Relaxed surfaces of AlCo2Zn2 (I4/mmm)

Miller indices refer to the conventional cell with roughly a = 2.9 Å, c = 15.0 Å. A slab's termination, or an adsorbate's site, needn't be the most stable one. Unless it was free, the lattice is the bulk crystal's, which may come from another functional.

A (001) slab (4 Al, 8 Co and 8 Zn atoms), relaxed in r2SCAN+rVV10:
20
Lattice="3.997 0 0 0 3.9903 0 0 0 27.2123" pbc="T T F"
Zn 0 0 7.037
Zn 1.999 1.995 7.037
Co 1.999 0 8.43
Co 0 1.995 8.43
Al 0 0 9.865
Al 1.999 1.995 9.865
Co 1.999 0 11.292
Co 0 1.995 11.292
Zn 0 0 12.754
Zn 1.999 1.995 12.754
Zn 1.999 0 14.458
Zn 0 1.995 14.458
Co 0 0 15.92
Co 1.999 1.995 15.92
Al 1.999 0 17.347
Al 0 1.995 17.347
Co 0 0 18.782
Co 1.999 1.995 18.782
Zn 1.999 0 20.176
Zn 0 1.995 20.176
